Relaxed structures from a DFT study of these cases:
- an O vacancy with added H near the interface of amorphous HfO2 on amorphous InGaZn4O7
- an O vacancy near the interface of amorphous HfO2 on amorphous InGaZn4O7

They can include metastable forms and reference structures, such as a clean host or a free molecule. Learned potentials proposed many of the starting structures, and made any amorphous part.

A periodic cell (Ga11HHf40In11O156Zn44, charge +3), relaxed in HSE06:
263
Lattice="11 0 0 0 11 0 0 0 26.5684" pbc="T T T"
O 4.414 8.593 0.01
O 2.964 6.428 0.547
O 10.951 7.14 0.577
In 1.49 2.555 0.874
O 6.74 9.004 0.938
O 9.7 9.524 0.919
Zn 7.32 7.147 1.145
Zn 0.117 10.833 1.075
O 1.893 10.014 1.198
O 6.159 5.578 1.318
Zn 2.857 8.375 1.274
O 1.226 4.511 1.425
Zn 5.876 1.812 1.462
O 5.145 10.994 1.527
In 7.958 10.523 1.609
Zn 4.373 5.99 1.913
O 10.855 1.602 2.026
Zn 3.289 0.063 2.128
Zn 10.154 7.899 2.224
O 7.784 1.44 2.318
O 2.607 1.859 2.482
Zn 5.511 9.184 2.522
O 5.357 3.262 2.607
O 8.872 4.116 2.684
Zn 6.896 4.377 2.703
O 4.184 7.833 2.741
Ga 9.281 2.358 2.779
O 8.405 7.237 2.812
Zn 1.429 5.163 3.197
O 3.413 5.452 3.587
O 7.027 9.946 3.605
Zn 0.959 1.833 3.744
O 0.076 6.476 3.684
In 3.704 3.218 3.756
O 10.267 9.136 3.942
O 3.945 10.527 3.981
In 9.021 5.671 4.136
Zn 5.732 0.219 4.402
O 1.698 3.527 4.421
Ga 3.663 7.127 4.439
Zn 8.186 8.631 4.44
O 9.934 1.841 4.505
O 7.067 4.837 4.627
O 2.178 8.313 4.603
Zn 10.117 10.907 4.729
Ga 0.392 7.902 4.807
O 1.263 0.281 5.115
O 4.961 2.052 5.062
Ga 2.716 10.004 5.185
Zn 6.33 3.332 5.493
O 5.038 7.39 5.606
O 8.247 7.145 5.695
Zn 0.981 4.594 5.94
O 9.995 4.888 5.869
Zn 6.482 6.121 6.034
Zn 9.52 2.997 6.108
O 8.897 10.386 6.137
O 2.237 5.956 6.434
O 5.98 10.826 6.387
O 0.04 7.876 6.601
Ga 1.164 1.273 6.695
Zn 5.339 8.953 6.713
Zn 4.633 1.266 6.798
O 7.726 2.361 6.76
O 5.376 4.496 6.921
O 3.304 9.509 6.888
Ga 7.656 0.451 6.95
O 0.401 2.896 6.956
In 9.459 6.475 7.319
Zn 10.14 9.493 7.373
O 2.826 1.094 7.469
Zn 3.674 5.194 7.456
Zn 1.864 7.471 7.661
O 0.182 0.146 7.781
O 7.701 5.383 8.022
O 6.346 8.259 8.299
In 6.602 3.554 8.416
Ga 2.63 10.366 8.48
O 5.224 1.956 8.558
Zn 0.631 3.811 8.742
O 10.742 5.551 8.749
O 7.685 0.168 8.759
O 9.401 8.318 8.79
O 2.605 4.028 8.941
O 3.526 6.802 8.854
O 1.501 8.943 8.945
Zn 3.312 2.243 9.247
Zn 4.63 8.298 9.365
Ga 0.239 0.831 9.494
In 6.737 6.365 9.531
Zn 5.763 0.414 9.582
O 4.186 10.177 9.607
O 10.667 2.499 9.84
In 7.711 9.246 9.788
O 2.034 0.662 9.889
O 5.386 4.799 10.073
In 10.917 8.854 10.335
O 7.37 2.978 10.424
In 3.335 5.425 10.406
Zn 8.279 1.228 10.475
Ga 10.269 5.859 10.464
O 10.099 10.813 10.47
O 6.093 7.895 10.772
O 8.416 6.074 10.857
O 6.909 10.879 11.106
O 4.026 1.967 11.165
O 0.458 7.057 11.222
Zn 5.565 3.235 11.354
Zn 8.388 4.216 11.543
O 8.911 8.783 11.516
In 3.301 10.888 11.531
O 10.379 4.476 11.703
Zn 10.698 2.549 11.796
O 2.266 4.581 12.012
O 3.715 6.782 12.083
O 1.606 9.738 12.072
Zn 2.598 2.678 12.287
Zn 2.084 7.889 12.279
Zn 9.362 10.501 12.313
Ga 5.203 7.806 12.388
O 9.096 1.482 12.493
Zn 8.33 7.267 12.536
O 4.678 9.553 12.535
Zn 6.326 10.668 12.929
O 0.998 1.732 12.959
Zn 0.62 5.456 12.965
O 5.105 3.903 13.181
O 6.487 6.955 13.428
O 8.079 4.129 13.469
O 3.758 0.642 13.645
Zn 3.444 5.103 13.551
O 6.53 1.524 13.729
Zn 0.975 10.747 13.778
Ga 8.178 2.306 13.878
O 9.526 6.578 13.933
O 1.483 7.047 13.902
Zn 6.399 5.027 13.966
O 10.121 9.822 13.972
O 2.915 3.068 14.279
O 7.109 9.454 14.256
Zn 10.82 7.973 14.41
Zn 3.848 9.886 14.422
Hf 4.743 2.141 14.509
O 0.099 4.346 14.539
Hf 1.08 2.644 14.926
O 4.393 8.11 14.929
O 2.015 9.575 15.09
Hf 9.294 5.04 15.194
O 9.118 2.789 15.424
O 3.215 5.614 15.405
Hf 6.427 7.798 15.424
Hf 8.698 9.971 15.451
O 0.66 0.825 15.588
O 7.228 5.658 15.644
Hf 2.499 7.479 15.763
O 5.119 3.775 16.065
O 8.346 8.149 16.192
O 7.853 0.566 16.322
O 5.029 1.241 16.276
O 0.552 7.7 16.282
H 5.391 3.048 16.65
O 1.866 3.186 16.707
O 10.2 9.789 16.713
O 5.981 9.404 16.842
Hf 1.22 10.263 16.939
O 9.626 5.811 17.013
O 5.457 6.864 17.048
Hf 3.307 4.535 17.117
Hf 8.933 2.077 17.366
O 2.906 8.822 17.367
Hf 6.115 0.346 17.604
Hf 6.596 5.212 17.596
Hf 10.042 7.85 17.589
O 7.637 3.52 17.796
O 10.388 3.426 17.937
O 2.567 6.166 17.95
O 2.088 0.68 17.978
Hf 4.705 8.411 18.104
O 10.392 0.925 18.289
Hf 1.062 2.266 18.486
O 4.914 4.507 18.493
O 0.389 9.287 18.737
O 7.795 0.87 18.827
O 7.794 6.174 18.859
O 8.725 8.858 18.939
O 4.992 10.229 18.908
O 2.499 3.765 19.051
Hf 9.619 5.029 19.083
O 0.033 6.665 19.101
O 5.363 1.75 19.289
Hf 9.486 10.691 19.66
O 5.662 7.657 19.783
Hf 1.785 5.678 19.861
Hf 4.298 3.362 20.112
O 8.772 3.625 20.33
O 0.192 4.449 20.32
Hf 7.751 7.762 20.34
O 0.845 1.917 20.467
O 2.736 7.535 20.51
Hf 1.239 8.944 20.464
Hf 4.494 0.146 20.579
Hf 7.306 2.131 20.622
O 2.547 10.432 20.599
O 9.129 1.229 20.954
O 9.062 6.439 20.999
O 5.997 3.689 21.093
O 3.395 4.978 21.148
O 10.987 10.456 21.078
O 3.493 1.792 21.244
O 8.452 9.608 21.326
O 6.314 0.521 21.4
Hf 10.332 2.87 21.481
Hf 4.693 7.488 21.621
O 4.77 9.556 21.844
Hf 1.699 0.793 21.952
O 0.033 8.126 22.068
O 6.747 8.054 22.166
O 1.226 5.961 22.296
O 5.673 5.986 22.538
O 7.549 2.53 22.705
Hf 10.024 6.195 22.715
Hf 6.645 10.062 22.747
O 1.486 3.131 22.807
Hf 9.972 9.97 22.867
O 10.877 1.148 22.953
O 10.15 4.159 23.005
Hf 2.685 4.625 23.028
Hf 6.398 4.197 23.085
O 1.703 9.785 23.054
O 3.571 7.44 23.311
O 8.132 5.519 23.54
Hf 1.557 7.735 23.475
O 4.465 3.563 23.6
O 8.309 10.864 23.638
O 8.984 8.114 23.691
O 2.372 1.042 23.892
Hf 7.099 7.169 24.139
O 5.718 0.64 24.221
O 6.124 8.97 24.5
Hf 0.495 2.401 24.559
O 10.993 6.789 24.58
Hf 7.68 1.526 24.662
O 2.408 5.736 24.717
Zn 9.111 4.122 24.817
O 10.79 9.718 24.773
Hf 4.052 1.954 24.889
O 9.512 2.129 25.028
O 7.15 3.577 25.015
Hf 1.882 10.432 25.125
O 5.616 6.079 25.166
O 2.135 8.399 25.309
Hf 3.915 7.124 25.389
O 2.358 2.997 25.574
O 10.962 4.155 25.611
Hf 9.872 8.165 25.713
O 3.696 0.091 25.798
O 8.159 7.164 25.931
O 0.801 0.937 26.071
Hf 5.559 10.218 26.089
O 7.269 0.422 26.333
Zn 5.931 4.418 26.319
Hf 1.069 5.67 26.339
O 5.081 2.646 26.414

A periodic cell (Ga11HHf40In11O156Zn44, charge +3), relaxed in HSE06:
263
Lattice="11 0 0 0 11 0 0 0 26.5684" pbc="T T T"
O 4.4 8.579 0.016
O 2.948 6.418 0.553
O 10.936 7.126 0.574
In 1.485 2.542 0.873
O 6.726 8.992 0.943
O 9.689 9.512 0.918
Zn 7.312 7.137 1.147
Zn 0.109 10.819 1.082
O 1.881 9.998 1.219
O 6.15 5.57 1.324
Zn 2.848 8.363 1.289
O 1.214 4.497 1.426
Zn 5.873 1.797 1.461
O 5.136 10.982 1.531
In 7.949 10.509 1.612
Zn 4.367 5.991 1.919
O 10.852 1.59 2.028
Zn 3.281 0.053 2.133
Zn 10.148 7.894 2.219
O 7.783 1.427 2.324
O 2.605 1.853 2.482
Zn 5.499 9.172 2.532
O 5.365 3.247 2.611
O 8.873 4.108 2.68
Zn 6.897 4.369 2.701
Ga 9.279 2.35 2.778
O 8.401 7.23 2.811
O 4.171 7.823 2.755
Zn 1.427 5.156 3.193
O 3.409 5.439 3.586
O 7.019 9.938 3.607
Zn 0.958 1.831 3.743
O 0.077 6.476 3.678
In 3.705 3.211 3.752
O 10.258 9.137 3.937
O 3.945 10.529 3.989
In 9.026 5.665 4.131
Zn 5.734 0.221 4.4
O 1.7 3.522 4.422
Zn 8.185 8.627 4.436
O 9.936 1.843 4.507
Ga 3.643 7.108 4.46
O 7.075 4.835 4.624
O 2.172 8.317 4.599
Zn 10.114 10.908 4.726
Ga 0.388 7.907 4.799
O 1.261 0.278 5.114
O 4.966 2.055 5.063
Ga 2.715 10.002 5.187
Zn 6.337 3.332 5.49
O 5.035 7.387 5.606
O 8.251 7.143 5.693
Zn 0.999 4.607 5.935
O 10.009 4.893 5.864
Zn 6.485 6.124 6.022
Zn 9.53 3.003 6.108
O 8.896 10.388 6.135
O 2.268 5.981 6.395
O 5.981 10.826 6.388
O 0.049 7.885 6.596
Ga 1.169 1.278 6.69
Zn 5.345 8.952 6.704
Zn 4.641 1.271 6.798
O 7.733 2.364 6.758
Ga 7.658 0.454 6.948
O 5.388 4.508 6.918
O 3.295 9.49 6.892
O 0.416 2.906 6.954
In 9.469 6.48 7.312
Zn 3.686 5.211 7.445
Zn 10.145 9.502 7.367
O 2.833 1.089 7.459
Zn 1.897 7.511 7.628
O 0.177 0.161 7.777
O 7.722 5.381 8.029
O 6.355 8.263 8.29
In 6.611 3.562 8.412
Ga 2.642 10.379 8.481
O 5.229 1.967 8.553
Zn 0.644 3.82 8.738
O 10.764 5.564 8.736
O 7.687 0.174 8.758
O 3.534 6.817 8.842
O 9.402 8.329 8.783
O 2.619 4.043 8.926
O 1.506 8.963 8.942
Zn 3.322 2.259 9.243
Zn 4.64 8.312 9.356
Ga 0.251 0.846 9.488
In 6.754 6.378 9.525
Zn 5.773 0.436 9.594
O 4.198 10.192 9.605
O 10.676 2.512 9.838
In 7.712 9.26 9.785
O 2.047 0.684 9.884
O 5.401 4.815 10.072
In 10.916 8.872 10.317
O 7.381 2.98 10.416
In 3.349 5.439 10.394
Zn 8.302 1.234 10.469
Ga 10.296 5.879 10.45
O 10.109 10.835 10.468
O 8.441 6.085 10.849
O 6.103 7.912 10.761
O 6.923 10.902 11.116
O 4.046 1.987 11.158
O 0.47 7.084 11.214
Zn 5.58 3.256 11.364
Zn 8.435 4.209 11.496
O 8.929 8.803 11.504
In 3.316 10.92 11.535
O 10.416 4.487 11.679
Zn 10.736 2.557 11.796
O 2.278 4.595 12.001
O 3.731 6.806 12.076
O 1.627 9.767 12.076
Zn 2.647 2.699 12.314
Zn 2.091 7.913 12.261
Zn 9.37 10.514 12.315
Ga 5.216 7.843 12.382
O 9.125 1.493 12.496
Zn 8.376 7.283 12.521
O 4.691 9.586 12.525
Zn 6.326 10.72 12.943
O 1.035 1.744 12.961
Zn 0.615 5.468 12.964
O 5.125 3.969 13.183
O 8.143 4.136 13.428
O 6.531 7.008 13.402
Zn 3.431 5.16 13.522
O 3.828 0.686 13.663
O 6.55 1.57 13.756
Zn 6.505 5.089 13.826
Zn 0.983 10.759 13.776
Ga 8.208 2.323 13.876
O 9.56 6.577 13.918
O 1.5 7.058 13.885
O 10.129 9.831 13.976
O 2.945 3.094 14.297
O 7.117 9.49 14.26
Zn 10.831 7.984 14.41
Zn 3.879 9.918 14.418
O 0.122 4.344 14.538
Hf 4.782 2.187 14.583
Hf 1.108 2.647 14.931
O 4.415 8.116 14.887
O 2.046 9.59 15.075
Hf 9.314 5.044 15.197
O 9.124 2.811 15.43
H 4.851 4.711 15.422
O 3.219 5.621 15.421
Hf 6.452 7.816 15.417
Hf 8.706 9.991 15.459
O 0.665 0.826 15.584
O 7.244 5.659 15.606
Hf 2.523 7.502 15.728
O 5.104 3.973 15.993
O 8.363 8.159 16.178
O 7.847 0.585 16.329
O 4.989 1.294 16.321
O 0.577 7.731 16.274
O 1.868 3.163 16.726
O 10.204 9.802 16.724
O 5.989 9.428 16.83
Hf 1.228 10.245 16.928
O 9.65 5.821 17.003
O 5.471 6.869 17.029
Hf 3.276 4.52 17.191
O 2.934 8.8 17.346
Hf 8.944 2.079 17.371
Hf 6.099 0.39 17.61
Hf 6.569 5.165 17.556
Hf 10.064 7.846 17.595
O 7.713 3.566 17.819
O 10.406 3.418 17.939
O 2.081 0.653 17.984
O 2.535 6.134 18.005
Hf 4.734 8.421 18.091
O 10.38 0.918 18.311
Hf 1.055 2.239 18.498
O 4.906 4.479 18.505
O 0.427 9.25 18.717
O 7.787 0.889 18.833
O 7.763 6.162 18.831
O 8.735 8.843 18.942
O 4.995 10.24 18.905
O 2.483 3.737 19.084
Hf 9.578 5.007 19.073
O 0.003 6.648 19.114
O 5.366 1.744 19.323
Hf 9.454 10.691 19.673
O 5.644 7.652 19.782
Hf 1.746 5.66 19.905
Hf 4.29 3.348 20.136
O 8.754 3.602 20.34
O 0.154 4.435 20.333
Hf 7.735 7.738 20.324
O 0.829 1.903 20.479
O 2.708 7.519 20.55
Hf 1.229 8.935 20.467
Hf 4.487 0.131 20.589
Hf 7.287 2.122 20.642
O 2.538 10.422 20.605
O 9.107 1.21 20.98
O 9.029 6.41 20.997
O 5.986 3.684 21.114
O 10.965 10.439 21.069
O 3.383 4.962 21.169
O 3.485 1.776 21.258
O 8.427 9.595 21.326
O 6.303 0.505 21.418
Hf 10.314 2.857 21.49
Hf 4.676 7.469 21.625
O 4.762 9.536 21.846
Hf 1.688 0.78 21.959
O 0.013 8.106 22.067
O 6.737 8.027 22.16
O 1.21 5.936 22.296
O 5.653 5.973 22.556
O 7.531 2.518 22.723
Hf 10.002 6.178 22.713
Hf 6.646 10.032 22.741
O 1.468 3.109 22.812
Hf 9.962 9.956 22.868
O 10.866 1.122 22.963
O 10.134 4.143 23.015
Hf 2.671 4.598 23.044
O 1.677 9.769 23.048
Hf 6.382 4.186 23.105
O 3.561 7.433 23.319
O 8.117 5.503 23.549
Hf 1.544 7.716 23.469
O 4.449 3.546 23.61
O 8.297 10.847 23.644
O 8.966 8.101 23.69
O 2.367 1.022 23.894
Hf 7.08 7.153 24.141
O 5.701 0.632 24.239
O 6.113 8.957 24.5
Hf 0.476 2.385 24.565
O 10.977 6.774 24.575
Hf 7.666 1.509 24.667
O 2.392 5.724 24.72
Zn 9.095 4.109 24.829
O 10.774 9.706 24.774
Hf 4.042 1.933 24.897
O 9.497 2.114 25.037
O 7.136 3.562 25.032
Hf 1.867 10.416 25.122
O 5.599 6.064 25.174
O 2.118 8.386 25.306
Hf 3.898 7.113 25.394
O 2.34 2.985 25.569
O 10.946 4.142 25.616
Hf 9.857 8.15 25.71
O 3.677 0.073 25.809
O 8.144 7.151 25.931
O 0.791 0.92 26.074
Hf 5.545 10.203 26.093
O 7.254 0.411 26.343
Zn 5.912 4.405 26.331
Hf 1.054 5.657 26.342
O 5.056 2.637 26.426

A periodic cell (Ga11HHf40In11O156Zn44, charge +2, net moment 1 μB), relaxed in HSE06:
263
Lattice="11 0 0 0 11 0 0 0 26.5684" pbc="T T T"
O 4.383 8.573 0.085
O 10.946 7.097 0.518
O 2.945 6.435 0.598
In 1.518 2.467 0.848
O 9.716 9.477 0.849
O 6.762 8.944 0.903
Zn 0.171 10.762 1.026
Zn 7.34 7.079 1.101
O 6.16 5.527 1.315
Zn 5.892 1.76 1.448
O 1.28 4.436 1.436
Zn 2.848 8.347 1.373
O 1.85 9.933 1.515
O 5.148 10.945 1.525
In 7.985 10.477 1.555
Zn 4.395 5.987 1.935
O 10.883 1.557 1.992
Zn 3.31 0.018 2.202
Zn 10.175 7.889 2.169
O 7.822 1.397 2.267
O 2.631 1.833 2.487
Zn 5.543 9.127 2.497
O 5.387 3.204 2.603
Ga 9.31 2.324 2.736
O 8.888 4.082 2.667
Zn 6.91 4.336 2.694
O 8.433 7.204 2.769
O 4.224 7.792 2.812
Zn 1.456 5.125 3.201
O 3.435 5.411 3.6
O 7.047 9.921 3.574
Zn 0.979 1.806 3.727
O 0.104 6.462 3.654
In 3.728 3.189 3.753
O 10.256 9.118 3.92
O 3.97 10.524 4.049
In 9.044 5.651 4.106
Zn 5.767 0.18 4.41
O 1.718 3.497 4.435
Zn 8.207 8.602 4.387
O 9.957 1.833 4.477
Ga 3.654 7.069 4.508
O 7.09 4.828 4.617
O 2.185 8.297 4.611
Zn 10.125 10.893 4.709
Ga 0.395 7.895 4.782
O 1.256 0.26 5.127
O 4.997 2.037 5.057
Ga 2.711 9.984 5.205
Zn 6.353 3.325 5.49
O 8.271 7.14 5.66
O 5.042 7.357 5.663
O 10.027 4.892 5.847
Zn 1.023 4.607 5.939
Zn 6.511 6.104 6.047
Zn 9.546 2.998 6.083
O 8.912 10.407 6.133
O 2.293 5.999 6.372
O 5.992 10.813 6.401
O 0.054 7.893 6.586
Ga 1.166 1.277 6.694
Zn 5.338 8.942 6.734
Zn 4.65 1.273 6.791
O 7.75 2.372 6.752
Ga 7.67 0.463 6.95
O 5.364 4.479 6.907
O 3.266 9.451 6.919
O 0.423 2.912 6.964
In 9.468 6.489 7.292
O 2.838 1.08 7.443
Zn 10.154 9.513 7.366
Zn 3.69 5.238 7.477
Zn 1.952 7.569 7.599
O 0.158 0.19 7.797
O 7.664 5.441 7.981
O 6.335 8.287 8.33
In 6.59 3.59 8.416
O 5.224 1.977 8.545
Ga 2.639 10.395 8.503
O 10.689 5.536 8.733
O 7.689 0.196 8.76
Zn 0.636 3.833 8.753
O 9.388 8.358 8.788
O 2.602 4.09 8.944
O 3.537 6.828 8.855
O 1.491 8.983 8.95
Zn 3.308 2.299 9.234
Zn 4.623 8.322 9.425
Ga 0.25 0.872 9.511
In 6.717 6.418 9.524
Zn 5.783 0.454 9.584
O 4.205 10.213 9.609
In 7.705 9.289 9.811
O 2.05 0.713 9.873
O 10.71 2.541 9.905
O 5.39 4.845 10.066
In 10.884 8.906 10.315
O 7.363 3.021 10.408
Ga 10.244 5.889 10.445
Zn 8.293 1.284 10.47
In 3.344 5.454 10.45
O 10.086 10.876 10.485
O 8.398 6.113 10.835
O 6.138 7.962 10.817
O 3.986 2.089 11.119
O 6.937 10.938 11.122
O 0.453 7.086 11.163
Zn 5.548 3.278 11.374
Zn 8.381 4.252 11.531
O 8.932 8.833 11.541
In 3.361 10.988 11.541
O 10.375 4.529 11.713
Zn 10.703 2.601 11.867
O 3.704 6.969 11.953
O 1.592 9.849 11.967
O 2.294 4.634 12.101
Zn 2.092 8.005 12.093
Zn 9.302 10.575 12.321
Ga 5.173 7.965 12.425
O 9.066 1.557 12.503
Zn 2.656 2.669 12.466
Zn 8.237 7.313 12.503
O 4.7 9.716 12.555
Zn 0.636 5.586 12.91
Zn 6.309 10.793 12.964
O 0.919 1.801 13.176
O 5.036 3.995 13.171
O 8.046 4.205 13.441
O 3.731 0.903 13.535
O 6.419 7.036 13.453
Zn 1.014 10.822 13.603
O 6.473 1.643 13.696
Zn 3.365 5.061 13.736
O 1.427 7.316 13.768
Ga 8.137 2.387 13.9
O 9.498 6.644 13.854
Zn 6.355 5.094 13.952
O 10.149 9.986 14.004
Zn 10.708 8.067 14.334
O 7.103 9.534 14.276
O 2.852 3.163 14.418
O 0.172 4.571 14.568
Hf 4.76 2.333 14.673
Zn 3.98 10.363 14.752
O 4.392 8.405 14.882
Hf 0.954 2.822 15.076
O 1.981 10.046 15.117
Hf 9.281 5.124 15.151
O 9.251 2.897 15.339
Hf 8.695 10.039 15.446
O 3.048 5.89 15.479
Hf 2.501 7.827 15.475
Hf 6.443 7.845 15.473
O 7.25 5.703 15.606
H 6.644 3.054 15.681
O 4.984 3.929 16.034
O 4.872 0.847 16.079
O 8.404 8.169 16.106
O 7.809 0.649 16.236
O 0.283 1.301 16.207
O 0.544 7.987 16.181
O 1.911 3.393 16.78
O 6.015 9.281 16.94
O 10.064 9.946 16.883
O 9.66 5.864 16.969
O 5.386 6.77 16.968
Hf 1.124 10.356 17.029
Hf 3.356 4.751 17.167
Hf 9.105 1.992 17.275
O 2.846 8.868 17.254
Hf 6.549 5.018 17.461
Hf 6.032 0.246 17.577
Hf 10.097 7.839 17.567
O 7.775 3.466 17.676
O 2.148 0.679 18.041
O 10.418 3.469 18.008
Hf 4.526 8.18 18.127
Hf 1.083 2.288 18.417
O 2.949 6.334 18.35
O 10.399 0.965 18.527
O 4.936 4.415 18.511
O 7.776 0.741 18.749
O 7.686 6.046 18.781
O 0.414 9.226 18.751
O 8.726 8.7 18.911
O 4.882 10.096 18.869
O 0.079 6.561 19.037
O 2.399 3.86 19.144
Hf 9.52 5.011 19.081
O 5.352 1.647 19.23
Hf 9.407 10.585 19.612
O 5.575 7.541 19.789
Hf 1.779 5.692 20.026
Hf 4.264 3.344 20.096
O 8.682 3.511 20.264
Hf 7.662 7.667 20.28
Hf 4.455 0.063 20.528
Hf 7.242 2.001 20.529
O 0.782 2.066 20.48
Hf 1.201 8.96 20.544
O 2.493 10.462 20.574
O 10.918 4.645 20.668
O 2.669 7.557 20.685
O 8.953 6.345 20.927
O 9.013 1.083 20.953
O 3.47 1.764 21.148
O 5.967 3.559 21.088
O 10.905 10.438 21.066
O 3.512 4.993 21.187
O 8.373 9.515 21.269
O 6.245 0.467 21.418
Hf 10.15 2.725 21.479
Hf 4.669 7.398 21.654
O 4.732 9.48 21.822
Hf 1.68 0.862 21.866
O 10.953 7.985 22.01
O 6.702 7.977 22.141
O 1.344 5.882 22.288
Hf 10.178 5.871 22.442
O 5.707 5.909 22.602
O 7.664 2.496 22.653
Hf 6.605 9.982 22.747
Hf 9.883 9.9 22.837
O 10.894 1.167 22.934
O 1.681 3.132 22.901
O 1.644 9.676 22.911
Hf 6.481 4.115 23.032
O 10.237 3.911 23.123
Hf 2.862 4.613 23.11
O 3.55 7.296 23.336
O 8.236 5.479 23.447
Hf 1.509 7.663 23.437
O 4.565 3.486 23.624
O 8.273 10.895 23.551
O 2.502 0.924 23.742
O 8.8 8.308 23.776
Hf 7.104 7.085 24.102
O 5.703 0.576 24.227
O 10.911 6.72 24.431
Hf 0.466 2.456 24.52
O 6.029 8.877 24.487
Hf 7.698 1.493 24.652
O 10.805 9.657 24.691
O 2.404 5.675 24.793
Hf 4.067 1.865 24.871
Zn 9.1 4.146 24.873
Hf 1.861 10.407 24.937
O 7.166 3.563 24.981
O 9.502 2.086 25.078
O 5.591 6.077 25.212
O 2.139 8.4 25.242
Hf 3.896 7.126 25.424
O 2.357 2.9 25.554
Hf 9.844 8.102 25.623
O 10.936 4.126 25.675
O 3.644 0.018 25.792
O 8.184 7.006 25.894
O 0.824 0.855 25.993
Hf 5.532 10.162 26.08
O 7.264 0.354 26.298
Zn 5.903 4.384 26.287
O 5.107 2.585 26.392
Hf 1.074 5.615 26.388
